Relaxed crystal structures

CsSbS2 (C2/c), relaxed in r2SCAN:
{"group": "C2/c", "cell": {"a": 9.269, "b": 10.654, "c": 6.882, "beta": 118.93}, "sites": [["Cs", "4e", 0, 0.6558, 0.25], ["Sb", "4e", 0, 0.0767, 0.25], ["S", "8f", 0.8094, 0.9384, 0.2938]]}

KAsS2 (Cc), relaxed in r2SCAN:
{"group": "Cc", "cell": {"a": 8.138, "b": 9.824, "c": 6.564, "beta": 117.74}, "sites": [["K", "4a", 0, 0.6498, 0.23], ["As", "4a", -0.0401, 0.056, 0.3033], ["S", "4a", 0.7664, 0.8942, 0.2758], ["S", "4a", 0.1698, 0.9536, 0.2095]]}

NaAsS2 (C2/c), relaxed in r2SCAN:
{"group": "C2/c", "cell": {"a": 7.882, "b": 8.328, "c": 6.523, "beta": 122.34}, "sites": [["Na", "4e", 0, 0.1375, 0.25], ["As", "4e", 0, 0.5822, 0.25], ["S", "8f", 0.2141, 0.4134, 0.2289]]}

CsAuS2 (P4/mbm), relaxed in r2SCAN:
{"group": "P4/mbm", "cell": {"a": 8.11, "c": 3.594}, "sites": [["Cs", "2a", 0, 0, 0], ["Au", "2d", 0, 0.5, 0], ["S", "4h", 0.1352, 0.6352, 0.5]]}

NaLiS2 (P63/mmc), relaxed in r2SCAN:
{"group": "P6_3/mmc", "cell": {"a": 4.148, "c": 10.426}, "sites": [["Na", "2a", 0, 0, 0], ["Li", "2c", "1/3", "2/3", 0.25], ["S", "4f", "1/3", "2/3", 0.6478]]}
